Relaxed surfaces of DyHfF7 (P21)

Miller indices refer to the conventional cell with roughly a = 6.0 Å, b = 5.7 Å, c = 8.2 Å, beta = 102.5°. A slab's termination, or an adsorbate's site, needn't be the most stable one. Unless it was free, the lattice is the bulk crystal's, which may come from another functional.

A (001) slab (4 Dy, 28 F and 4 Hf atoms), relaxed in r2SCAN:
36
Lattice="5.7323 0 0 0 6.0147 0 0 0 31.6593" pbc="T T F"
F 2.809 2.418 7.634
F 1.504 0.833 9.537
F 4.427 0.945 9.469
Hf 2.908 2.317 9.523
F 4.348 3.764 9.622
F 1.542 3.827 9.759
Dy 5.726 5.361 10.437
F 2.953 2.118 11.575
F 3.969 5.658 11.688
F 1.075 0.213 12.069
F 0.094 3.75 12.054
Dy 2.875 0.593 13.306
F 4.401 2.188 13.872
F 1.418 2.153 13.972
Hf 0.067 3.628 14.058
F 1.658 4.853 14.154
F 4.493 5.139 14.164
F 2.89 0.723 15.621
F 0.024 3.459 16.039
F 1.626 5.058 17.495
F 4.524 5.344 17.505
Hf 2.933 0.554 17.601
F 4.284 2.03 17.688
F 1.535 1.994 17.787
Dy 0.009 3.589 18.353
F 2.96 0.433 19.606
F 3.942 3.969 19.591
F 1.103 4.539 19.971
F 0.086 2.064 20.085
Dy 2.86 4.836 21.222
F 4.408 0.356 21.901
F 1.482 0.418 22.037
Hf 0.042 1.866 22.137
F 4.37 3.349 22.122
F 1.561 3.237 22.19
F 5.675 1.764 24.025

A (110) slab (6 Dy, 42 F and 6 Hf atoms), relaxed in r2SCAN with the first 21 atoms held:
54
Lattice="8.179 0 0 1.3476 8.1988 0 0 0 28.0563" pbc="T T F"
F 2.844 5.458 11.768
F 8.281 0.64 11.933
F 6.602 4.839 12.19
F 5.707 0.799 12.313
Dy 1.325 1.361 13.608
F 8.077 2.99 13.643
F 8.868 5.566 13.589
F 2.925 7.344 13.749
F 2.472 3.367 13.811
Hf 2.667 5.358 13.771
F 4.641 5.128 13.948
F 3.538 0.897 14.078
Hf 5.512 0.714 14.303
Dy 6.854 4.648 14.401
F 6.682 6.909 14.358
F 7.49 0.528 14.507
F 5.665 2.704 14.529
F 2.514 5.54 15.765
F 1.497 1.267 15.867
F 8.281 4.647 16.032
F 5.254 0.648 16.288
F 2.706 1.158 7.616
F 7.135 4.997 8.299
F 2.722 3.451 9.242
F 0.586 1.52 9.439
F 9.319 7.201 9.403
Hf 2.612 1.4 9.512
F 4.631 1.175 9.679
Dy 2.591 5.633 9.717
F 3.722 7.576 9.747
F 4.797 5.124 9.821
F 6.623 2.908 10.24
Hf 6.794 4.933 10.19
Dy 6.819 0.675 10.407
F 8.823 4.777 10.383
F 6.969 6.932 10.436
F 2.47 1.679 11.513
F 5.705 4.633 16.382
F 8.157 7.037 16.85
Dy 1.252 5.494 17.743
F 7.688 1.245 17.835
F 1.643 3.175 17.831
F 2.597 7.379 17.759
Hf 1.542 1.163 17.988
F 3.509 0.815 18.2
Dy 5.828 0.137 18.309
F 3.534 4.897 18.257
F 5.842 6.565 18.437
F 5.498 2.514 18.474
Hf 5.512 4.541 18.479
F 7.544 4.522 18.561
F 8.543 6.948 19.289
F 1.307 1.219 19.869
F 5.349 4.579 20.368

A (11-1) slab (6 Dy, 42 F and 6 Hf atoms), relaxed in r2SCAN with the first 19 atoms held:
54
Lattice="8.3088 0 0 3.0275 8.4772 0 0 0 28.0605" pbc="T T F"
F 4.048 7.863 11.777
F 6.389 2.309 12.587
F 6.573 8.123 12.62
F 2.462 2.086 12.826
Dy 2.61 6.938 13.154
Hf 6.71 6.289 13.4
F 8.716 6.447 13.376
F 4.722 6.249 13.681
F 7.661 0.481 13.901
F 2.495 4.739 13.851
F 6.85 4.449 14.159
F 4.586 3.049 14.628
F 8.897 2.846 14.669
Hf 2.589 2.916 14.655
Dy 6.751 2.245 14.84
F 6.817 7.036 15.256
F 2.705 1.09 15.457
F 2.64 6.896 15.474
F 5.375 0.798 15.679
F 2.006 4.148 7.583
F 2.664 6.712 8.699
F 6.445 0.854 8.927
F 4.411 4.817 9.121
Hf 2.33 4.929 9.303
F 8.576 5.309 9.336
Dy 6.423 5.49 9.458
F 6.008 7.578 9.709
F 6.566 3.381 9.941
F 2.424 2.988 10.055
F 4.522 1.404 10.749
Hf 6.553 1.445 10.742
F 8.571 1.617 10.7
Dy 2.379 0.894 11.046
F 2.421 5.54 11.243
F 6.519 5.511 11.526
F 9.671 8.104 11.501
F 7.918 1.054 16.441
F 2.558 3.712 16.432
F 6.782 3.587 16.569
F 4.801 7.688 17.094
Dy 6.975 8.296 17.088
Hf 2.786 7.77 17.411
F 9.08 7.844 17.699
F 6.985 6.182 17.831
F 3.407 1.635 18.142
F 2.662 5.9 18.158
F 8.915 3.919 18.42
F 4.869 4.392 18.422
Hf 6.899 4.2 18.593
Dy 2.807 3.712 18.762
F 6.556 2.364 19.002
F 0.206 0.093 19.06
F 7.002 4.92 20.336
F 2.734 3.593 20.724

A (100) slab (4 Dy, 28 F and 4 Hf atoms), relaxed in r2SCAN:
36
Lattice="5.7323 0 0 0 8.179 0 0 0 27.8371" pbc="T T F"
F 1.083 5.368 7.544
F 4.051 5.634 8.293
F 0.192 7.706 8.968
Hf 0.038 5.597 9.103
F 5.716 3.505 9.397
Dy 0.015 1.361 10.244
F 1.686 5.791 10.367
F 3.88 0.321 10.581
F 4.705 5.952 10.89
F 1.736 2.482 11.269
F 1.1 8.177 11.418
F 4.636 2.522 11.747
Dy 2.913 6.89 11.837
F 2.934 4.656 12.497
Hf 2.953 2.708 12.875
F 3.015 0.719 13.089
F 1.388 6.543 13.478
F 4.335 6.696 13.641
F 1.469 2.831 14.196
F 4.254 2.984 14.359
F 0.148 0.629 14.748
Hf 0.087 6.818 14.962
F 0.068 4.871 15.34
Dy 0.047 2.637 16.001
F 1.77 7.005 16.09
F 3.967 1.349 16.419
F 4.602 7.045 16.568
F 1.839 3.575 16.947
F 1.013 1.027 17.256
F 4.553 3.735 17.47
Dy 2.881 8.165 17.593
F 2.85 6.022 18.44
Hf 2.904 3.929 18.734
F 3.058 1.821 18.869
F 1.185 3.892 19.544
F 3.95 4.158 20.293

A (10-1) slab (6 Dy, 42 F and 6 Hf atoms), relaxed in r2SCAN:
54
Lattice="5.7323 0 0 0 9.0015 0 0 0 32.8269" pbc="T T F"
F 2.841 3.636 7.68
F 4.533 2.103 9.276
Hf 3.237 3.683 9.529
F 4.827 4.78 9.694
F 2.4 5.558 9.921
F 1.459 2.754 10.075
F 1.275 8.945 10.669
F 4.28 8.833 10.896
Dy 2.698 7.4 11.094
Dy 5.588 1.659 11.207
F 3.683 2.932 11.415
F 0.94 6.428 11.994
F 4.013 5.958 12.252
F 0.202 3.669 12.353
F 1.442 1.418 12.896
F 4.447 1.242 13.217
F 2.732 8.097 13.197
Hf 5.617 5.363 13.327
Hf 2.784 0.831 14.246
F 1.623 4.952 14.268
F 5.558 7.076 14.386
F 4.442 4.506 14.686
F 2.679 2.591 15.142
F 1.354 0.048 15.443
F 4.052 0.125 15.629
Dy 2.705 4.638 16.242
F 3.78 6.508 16.275
F 0.914 5.907 16.552
Dy 5.571 7.776 16.585
F 1.186 3.287 17.198
F 4.22 3.364 17.384
F 5.545 0.821 17.685
F 1.576 7.908 18.141
F 2.692 5.338 18.441
Hf 5.65 2.582 18.581
F 4.489 7.462 18.559
Hf 2.751 7.052 19.5
F 1.581 2.171 19.61
F 5.598 4.317 19.63
F 4.309 1.995 19.931
F 3.068 8.746 20.473
F 1.147 6.456 20.575
F 3.806 5.986 20.833
F 0.817 0.481 21.412
Dy 2.721 1.753 21.619
Dy 5.564 5.014 21.733
F 1.414 3.581 21.931
F 4.141 3.469 22.158
F 4.326 0.659 22.752
F 5.266 6.856 22.906
F 1.961 7.634 23.133
Hf 0.371 8.732 23.298
F 1.667 1.31 23.551
F 5.707 8.778 25.147

A (13-1) slab (12 Dy, 84 F and 12 Hf atoms), relaxed in r2SCAN with the first 54 atoms held:
108
Lattice="9.0015 0 0 0.6181 16.9755 0 0 0 29.0034" pbc="T T F"
F 6.29 11.564 12.034
F 1.477 16.026 12.037
F 1.619 3.287 12.097
Dy 4.617 6.778 12.244
F 8.766 1.471 12.341
F 6.124 2.323 12.304
Hf 8.797 15.004 12.386
F 1.794 10.688 12.486
F 2.508 5.897 12.573
F 7.112 13.989 12.715
Hf 0.822 4.904 12.965
F 7.736 9.444 12.986
Dy 5.003 13.1 13.021
F 2.793 0.591 13.066
F 8.143 3.893 13.344
F 6.442 7.231 13.319
F 3.414 8.372 13.319
F 8.091 16.526 13.49
F 9.085 6.551 13.833
F 4.271 11.012 13.835
F 5.032 15.249 13.895
Dy 7.412 1.764 14.043
F 3.177 13.434 14.139
F 0.535 14.285 14.103
Hf 2.59 9.991 14.185
F 4.588 5.674 14.285
F 5.302 0.883 14.371
F 0.905 8.975 14.513
F 1.529 4.431 14.784
Dy 7.797 8.087 14.82
Hf 4.235 16.866 14.763
F 6.205 12.553 14.864
F 0.235 2.218 15.118
F 6.209 3.358 15.118
F 2.554 15.856 15.143
F 1.884 11.513 15.289
F 2.878 1.537 15.631
F 7.066 5.999 15.634
F 7.826 10.236 15.694
Dy 1.823 13.727 15.842
F 5.972 8.42 15.938
F 3.33 9.272 15.902
Hf 5.385 4.978 15.983
F 7.383 0.661 16.084
F 8.715 12.846 16.17
F 3.699 3.962 16.312
Dy 1.59 3.074 16.618
Hf 7.029 11.853 16.562
F 4.941 16.393 16.583
F 9 7.54 16.663
F 5.348 10.842 16.941
F 3.648 14.18 16.917
F 0.62 15.321 16.916
F 4.678 6.499 17.087
F 2.781 15.164 7.718
F 5.41 14.571 8.72
F 4.57 3.879 9.028
F 3.207 12.659 9.077
Hf 3.634 14.686 9.339
F 6.202 10.478 9.462
F 5.759 1.226 9.584
F 3.158 16.605 9.997
F 7.289 3.522 10.083
F 1.787 14.181 10.271
Hf 5.503 2.921 10.397
F 7.906 8.286 10.438
F 8.836 10.854 10.506
Dy 1.731 12.05 10.645
F 8.186 15.541 10.667
F 3.573 2.108 10.962
Hf 7.074 9.886 11.04
Dy 1.673 1.136 11.341
F 9.151 5.548 11.31
F 4.405 14.475 11.309
F 5.364 8.651 11.352
F 5.074 4.866 11.486
F 3.591 12.123 11.622
F 9.397 13.075 11.943
F 1.568 5.275 17.157
F 0.829 1.066 17.404
Dy 4.584 8.795 17.589
F 6.371 13.424 17.591
F 6.036 4.195 17.767
F 1.896 12.52 17.814
Hf 8.811 16.909 17.824
F 2.582 7.823 18.147
F 7.076 15.946 18.246
Hf 0.91 6.73 18.329
Dy 4.991 15.057 18.348
F 7.673 11.273 18.396
F 0.515 3.365 18.489
F 7.315 1.649 18.618
F 8.141 5.718 18.578
F 3.487 10.346 18.697
F 6.247 8.931 19.005
Dy 7.551 3.704 19.274
F 4.147 13.266 19.409
F 9.014 8.094 19.533
F 4.201 16.461 19.522
F 9.495 16.544 19.551
Hf 2.573 11.987 19.698
F 1.561 5.795 19.856
F 0.957 10.685 19.865
Dy 7.937 9.896 20.054
F 1.451 13.305 20.481
F 7.114 3.95 21.179
F 3.405 11.282 21.261
F 7.317 10.231 21.888

A (12-1) slab (10 Dy, 70 F and 10 Hf atoms), relaxed in r2SCAN with the first 42 atoms held:
90
Lattice="9.0015 0 0 3.4126 12.0967 0 0 0 29.4733" pbc="T T F"
F 8.766 2.013 11.87
F 4.271 11.67 11.929
Hf 9.824 5.5 11.977
F 6.442 7.854 11.982
Hf 11.592 10.712 12.427
F 8.143 4.557 12.502
F 9.085 7.258 12.59
F 2.793 1.25 12.718
F 9.907 9.757 12.903
F 4.588 6.458 13.168
F 7.473 0.284 13.292
Dy 7.797 8.923 13.338
Dy 7.412 2.556 13.51
F 1.529 5.303 13.847
F 7.826 11.178 13.883
F 5.302 1.734 13.965
F 3.33 10.256 14.232
F 6.209 4.292 14.336
F 5.972 9.419 14.394
Hf 3.617 0.81 14.501
F 9.237 3.164 14.505
F 7.066 6.98 14.453
Hf 5.385 6.022 14.951
F 5.348 11.964 15.026
F 2.878 2.567 15.114
F 9 8.656 15.242
F 3.699 5.066 15.427
F 7.383 1.768 15.692
F 4.678 7.691 15.816
Dy 1.59 4.233 15.862
Dy 4.617 9.962 16.034
F 4.323 0.613 16.37
F 10.62 6.488 16.407
F 11.509 9.14 16.489
F 6.124 5.566 16.755
F 8.766 4.729 16.918
F 3.414 11.698 16.86
F 0.859 2.29 16.977
Hf 9.824 8.216 17.025
F 6.442 10.57 17.029
Hf 8.179 1.332 17.475
F 8.143 7.274 17.55
F 6.249 10.357 7.627
F 4.285 4.291 8.328
F 8.606 11.318 8.847
F 6.298 2.484 9.003
F 8.155 8.627 9.037
Dy 6.897 0.434 9.416
F 9.008 1.012 9.401
Hf 6.969 10.072 9.372
F 5.369 8.84 9.781
F 6.071 11.884 9.943
Hf 5.063 3.814 10.008
F 5.888 5.694 9.98
F 3.621 2.398 10.196
F 9.154 5.578 10.186
F 11.156 10.774 10.444
Dy 1.618 1.498 10.881
Dy 4.6 7.181 11.115
F 6.095 0.625 11.217
F 3.957 4.917 11.221
F 2.378 6.741 11.374
F 7.54 10.079 11.372
F 1.653 3.687 11.487
F 6.119 3.225 11.644
F 3.591 9.021 11.916
F 6.567 0.087 17.697
F 8.966 9.874 17.717
F 2.879 3.653 17.809
F 7.343 3.075 18.172
F 4.735 9.084 18.227
F 3.372 6.223 18.337
Dy 7.857 11.686 18.278
Dy 7.341 5.283 18.509
F 2.908 1.154 18.8
F 10.408 8.093 18.956
F 5.282 1.55 19.138
F 8.723 1.063 19.288
F 5.336 4.225 19.369
F 6.262 6.993 19.416
Hf 3.816 2.881 19.456
F 6.956 10.184 19.647
F 9.201 5.666 19.651
Dy 2.292 6.385 19.976
Hf 5.472 8.833 20.14
F 2.688 4.334 20.416
F 3.892 7.593 20.774
F 4.373 10.218 20.825
F 3.748 2.207 21.23
F 6.509 8.428 21.695

A (210) slab (8 Dy, 56 F and 8 Hf atoms), relaxed in r2SCAN with the first 35 atoms held:
72
Lattice="8.179 0 0 1.3476 12.8763 0 0 0 28.9842" pbc="T T F"
F 0.689 6.122 11.972
Hf 2.667 5.983 12.21
F 5.707 1.197 12.279
F 6.682 7.64 12.273
F 4.641 5.822 12.451
F 8.077 3.698 12.842
F 2.472 4.108 12.882
F 2.844 10.544 12.889
Dy 6.854 5.511 13.033
Dy 1.325 2.141 13.327
F 6.602 10.092 13.485
F 5.665 3.708 13.774
F 3.538 1.851 13.921
F 2.514 6.79 14.042
F 1.577 0.086 14.167
Hf 5.512 1.75 14.192
F 7.49 1.639 14.445
F 8.281 6.029 14.579
F 8.868 11.226 14.581
Hf 2.667 11.086 14.819
F 5.707 6.301 14.889
F 6.682 12.744 14.883
F 4.641 10.926 15.06
F 1.497 2.772 15.499
F 8.077 8.802 15.452
F 2.472 9.212 15.491
Dy 6.854 10.615 15.643
Dy 1.325 7.245 15.937
F 5.254 2.319 16.095
F 5.665 8.812 16.383
F 3.538 6.955 16.53
F 2.514 11.894 16.652
F 1.577 5.19 16.776
Hf 5.512 6.854 16.802
F 7.49 6.743 17.054
F 3.961 12.519 8.049
F 2.779 2.502 8.56
F 0.506 1.018 9.439
Hf 2.615 0.877 9.515
F 4.713 0.758 9.728
F 7.214 8.991 9.755
F 9.298 11.366 10.008
F 2.872 5.402 10.394
Dy 6.832 0.3 10.527
F 3.668 11.953 10.617
Dy 2.637 10.048 10.881
F 4.851 9.595 11.086
F 6.969 11.495 11.203
F 2.428 1.715 11.374
F 2.801 7.919 11.423
Hf 6.823 9.499 11.563
F 8.842 9.512 11.818
F 8.221 0.775 12.02
F 6.783 0.799 17.13
F 8.39 10.931 17.212
F 7.685 3.385 17.313
F 5.498 4.86 17.319
F 5.745 11.514 17.368
Hf 1.526 3.307 17.546
F 3.501 3.213 17.837
F 1.272 1.372 17.936
Dy 5.788 2.582 18.132
Dy 9.34 12.557 18.448
F 5.225 7.219 18.645
F 4.444 0.984 18.779
F 3.336 12.006 19.191
F 1.248 3.962 19.303
Hf 5.406 11.885 19.413
F 7.186 1.559 19.455
F 7.5 11.893 19.523
F 5.374 10.014 19.716
F 5.283 12.531 21.195

A (111) slab (16 Dy, 112 F and 16 Hf atoms), relaxed in r2SCAN with the first 58 atoms held:
144
Lattice="9.9877 0 0 -4.3728 16.032 0 0 0 29.1385" pbc="T T F"
Hf 7.237 4.045 12.147
Hf 5.051 12.061 12.147
F 7.874 2.139 12.262
F 6.472 5.897 12.28
F 5.687 10.155 12.262
F 4.285 13.913 12.28
Dy 8.904 0.137 12.529
F -1.292 7.202 12.47
Dy 6.718 8.153 12.529
F -3.479 15.218 12.47
F 0.53 1.854 12.576
F -1.656 9.87 12.576
Dy 0.545 6.276 13.149
Dy -1.642 14.292 13.149
F -1.139 4.627 13.175
F -3.326 12.643 13.175
F 1.582 4.335 13.536
F -0.604 12.351 13.536
Hf 2.16 2.418 13.585
Hf -0.027 10.434 13.585
F 2.782 0.519 13.676
F 0.595 8.535 13.676
F 6.238 3.662 13.841
F 4.052 11.678 13.841
F 4.89 7.624 13.856
F 2.704 15.64 13.856
F 2.35 6.666 14.535
F 0.164 14.682 14.535
F 9.404 0.512 14.603
F 3.795 2.962 14.589
F 7.217 8.528 14.603
F 1.609 10.978 14.589
F 1.142 2.301 15.313
F -0.204 6.005 15.273
F -1.044 10.317 15.313
F -2.39 14.021 15.273
Hf 3.947 7.247 15.58
Hf 1.761 15.263 15.58
F 5.368 1.083 15.713
F 4.584 5.341 15.695
F 3.182 9.099 15.713
F 2.397 13.357 15.695
F 7.592 2.388 15.903
F 5.405 10.404 15.903
Dy 5.614 3.339 15.962
F 7.228 5.056 16.009
Dy 3.428 11.355 15.962
F 5.042 13.072 16.009
Dy 9.429 1.462 16.582
F 5.558 7.829 16.608
Dy 7.242 9.478 16.582
F 3.372 15.845 16.608
Hf -1.13 5.62 17.017
F -1.708 7.537 16.969
Hf -3.317 13.636 17.017
F -3.894 15.553 16.969
F -0.508 3.721 17.109
F -2.695 11.737 17.109
F -2.224 8.66 6.906
F 1.516 1.077 7.011
F 8.852 0.354 7.695
F 4.954 3.536 8.14
F 2.798 11.457 8.059
F 1.941 15.112 8.424
F 4.297 7.415 8.517
Hf 0.472 0.812 8.585
F -1.08 6.862 8.736
Hf -1.675 8.816 8.687
F -3.276 14.832 8.732
F -0.229 2.778 8.768
F 2.004 4.095 8.817
F -2.414 10.69 8.844
F -0.233 12.045 8.89
F 0.129 9.451 8.982
Dy 0.105 4.92 9.232
F 1.546 6.662 9.154
Dy -2.122 13.018 9.25
F -0.668 14.652 9.224
F 2.142 1.533 9.611
Dy 3.794 3.116 9.705
Dy 1.679 11.211 9.68
F 4.854 1.121 9.925
F 2.584 9.155 9.987
Hf 3.267 7.255 10.112
Hf 1.096 15.262 10.103
F 7.278 8.397 10.302
F 9.61 0.447 10.44
F 8.206 4.492 10.415
F 3.702 5.319 10.429
F 6.003 12.435 10.394
F 1.522 13.3 10.493
F 5.683 3.498 11.04
F 3.488 11.502 11.044
F 0.601 5.157 11.224
F 4.84 7.819 11.223
F -1.629 13.14 11.247
F 2.683 15.811 11.177
F 2.097 7.187 11.827
F 0.807 10.681 11.777
F -0.07 15.15 11.832
F 3.132 2.781 11.891
F 2.809 6.785 17.135
F 3.88 2.828 17.348
F 0.787 14.969 17.286
F 1.681 10.877 17.361
F 1.269 1.857 17.925
F -0.928 9.903 17.912
F 6.241 3.575 18.043
F 3.977 11.799 18.002
F 0.413 6.231 18.099
F -1.79 14.271 18.149
F 8.742 1.197 18.829
F 7.872 5.401 18.779
F 3.92 8.58 18.833
F 6.561 9.2 18.777
F 5.675 13.497 18.798
F 2.183 4.404 18.92
F -0.061 12.451 18.875
F 3.645 0.669 19.118
Hf 2.774 2.522 19.069
F 4.418 5.723 19.059
Hf 0.555 10.53 19.08
F 1.285 8.674 19.217
F 2.178 13.837 19.331
Dy 2.377 6.711 19.367
Dy 0.08 14.615 19.415
Dy 6.074 4.693 19.822
Dy 3.886 12.677 19.873
F 4.406 3.242 20.14
F 2.176 11.304 20.115
F 6.027 0.21 20.346
Hf 5.321 8.688 20.303
F 6.306 6.871 20.377
F 4.813 10.741 20.41
Hf 7.848 0.838 20.547
F 7.188 2.769 20.537
F 1.736 2.102 20.618
F 4.129 14.948 20.59
F -0.462 10.366 20.672
F 1.33 6.11 20.964
F 3.808 7.592 21.044
F -0.432 14.283 21.314
F 6.043 9.099 22.012
F 8.516 1.102 22.274

A (120) slab (8 Dy, 56 F and 8 Hf atoms), relaxed in r2SCAN with the first 34 atoms held:
72
Lattice="8.179 0 0 2.6953 13.05 0 0 0 28.4198" pbc="T T F"
F 5.707 0.325 11.874
F 7.013 6.704 12.001
F 2.037 9.716 12.008
Hf 4.015 9.461 12.114
F 5.989 9.188 12.211
Dy 8.202 8.59 12.49
F 4.273 11.354 12.718
F 2.844 4.919 12.82
F 6.602 4.199 13.025
F 8.03 10.749 13.159
Dy 1.325 0.452 13.279
F 6.233 12.913 13.579
Hf 8.207 12.67 13.736
F 8.077 1.988 13.825
F 10.185 12.429 13.872
F 9.629 8.077 14.038
F 2.472 2.292 14.102
F 3.861 9.008 14.065
F 7.055 8.109 14.449
F 5.665 1.438 14.576
F 8.868 4.45 14.583
Hf 2.667 4.195 14.689
F 4.641 3.922 14.785
Dy 6.854 3.324 15.065
F 2.925 6.088 15.292
F 4.192 12.703 15.395
F 7.949 11.983 15.6
F 6.682 5.483 15.734
Dy 2.672 8.236 15.854
F 4.885 7.647 16.154
Hf 6.859 7.404 16.311
F 8.838 7.163 16.446
F 2.514 3.742 16.64
F 3.819 10.076 16.677
F 2.77 2.228 7.558
F 5.157 12.839 9.076
F 0.503 1.712 9.204
F 7.114 5.422 9.343
Hf 2.608 1.662 9.375
F 4.686 1.36 9.49
F 2.695 3.748 9.828
Dy 6.817 0.986 10.133
F 4.136 9.854 10.223
F 6.63 2.965 10.675
F 4.801 5.153 10.837
Dy 2.588 5.69 10.913
F 9.316 7.314 10.979
Hf 6.788 4.956 11.182
F 8.804 4.686 11.293
F 0.069 0.173 11.365
F 2.362 1.481 11.393
F 3.723 7.458 11.595
F 9.602 10.065 15.513
F 8.337 2.886 16.551
F 7.216 9.335 16.749
F 5.785 2.54 16.858
F 10.456 12.14 17.172
Dy 8.651 10.912 17.368
Hf 4.296 11.872 17.386
F 6.244 11.492 17.508
F 1.879 0.753 17.737
F 9.88 9.168 17.789
F 6.615 7.054 18.153
F 8.295 13.026 18.252
Dy 1.399 2.845 18.389
F 3.6 2.346 18.779
Hf 5.62 1.989 18.921
F 7.695 1.829 18.979
F 3.947 11.484 19.202
F 5.937 3.834 19.262
F 1.329 4.594 19.32
F 5.426 1.35 20.694

A (120) slab (12 Dy, 84 F and 12 Hf atoms), relaxed in r2SCAN with the first 36 atoms held:
108
Lattice="8.179 0 0 2.6953 13.05 0 0 0 33.5695" pbc="T T F"
F 7.055 8.109 14.449
F 5.665 1.438 14.576
F 8.868 4.45 14.583
Hf 2.667 4.195 14.689
F 4.641 3.922 14.785
Dy 6.854 3.324 15.065
F 2.925 6.088 15.292
F 4.192 12.703 15.395
F 7.949 11.983 15.6
F 6.682 5.483 15.734
Dy 2.672 8.236 15.854
F 4.885 7.647 16.154
Hf 6.859 7.404 16.311
F 8.838 7.163 16.446
F 9.425 9.772 16.399
F 8.281 2.811 16.613
F 2.514 3.742 16.64
F 3.819 10.076 16.677
F 5.707 2.843 17.024
F 7.013 9.222 17.151
F 10.216 12.234 17.157
Hf 4.015 11.979 17.264
F 5.989 11.706 17.36
Dy 8.202 11.108 17.64
F 1.577 0.822 17.867
F 2.844 7.437 17.969
F 6.602 6.717 18.175
F 5.335 0.217 18.309
Dy 1.325 2.97 18.429
F 3.538 2.381 18.729
Hf 5.512 2.138 18.886
F 7.49 1.897 19.021
F 8.077 4.506 18.974
F 9.629 10.595 19.187
F 3.861 11.526 19.215
F 2.472 4.81 19.252
F 2.759 2.264 7.601
F 5.156 12.864 9.118
F 0.491 1.746 9.232
Hf 2.582 1.688 9.413
F 7.233 5.706 9.391
F 4.661 1.446 9.532
F 2.608 3.781 9.876
F 3.946 9.827 10.1
Dy 6.784 1.129 10.214
F 6.621 3.176 10.509
F 4.772 5.274 10.714
Dy 2.521 5.731 10.918
F 9.241 7.333 11.069
Hf 6.743 5.135 11.159
F 8.232 0.276 11.414
F 2.355 1.491 11.438
F 8.741 4.773 11.405
F 3.696 7.494 11.564
F 5.646 0.378 11.868
F 6.006 9.274 11.987
Hf 3.986 9.499 11.991
F 10.126 9.704 11.972
F 6.871 6.862 12.082
F 4.24 11.404 12.527
Dy 8.186 8.636 12.613
F 2.936 4.883 12.773
F 6.489 4.234 12.932
F 7.983 10.793 13.072
Dy 1.326 0.463 13.324
F 6.232 12.936 13.471
F 8.021 2.013 13.634
F 10.157 12.438 13.774
Hf 8.181 12.677 13.823
F 9.627 7.908 13.931
F 3.81 9.007 13.943
F 2.451 2.3 14.045
F 5.62 4.071 19.324
F 7.042 10.532 19.482
F 8.881 6.942 19.644
F 4.639 6.479 19.933
Hf 2.658 6.744 19.918
Dy 6.826 5.797 20.312
F 1.583 2.119 20.453
F 2.827 8.647 20.463
F 9.429 12.698 20.645
F 5.227 1.806 20.8
F 6.673 7.978 20.837
Dy 2.509 10.924 21.088
F 4.772 10.151 21.357
Hf 6.768 9.891 21.507
F 8.801 9.747 21.552
F 3.957 12.586 21.586
F 8.343 5.627 21.832
F 2.656 6.234 21.821
F 5.87 4.625 21.907
F 7.145 11.825 21.948
F 7.731 1.595 22.238
Hf 1.562 1.324 22.427
Dy 5.818 0.491 22.479
F 3.537 1.024 22.603
F 1.794 3.246 22.856
F 9.851 11.866 22.95
F 6.639 9.44 23.326
F 5.634 2.421 23.616
Dy 1.491 5.35 23.563
F 3.67 4.732 23.898
F 5.951 6.378 23.919
Hf 5.7 4.488 24.042
F 1.238 0.795 24.216
F 7.761 4.346 24.154
F 1.491 6.909 24.783
F 5.552 4.186 25.904
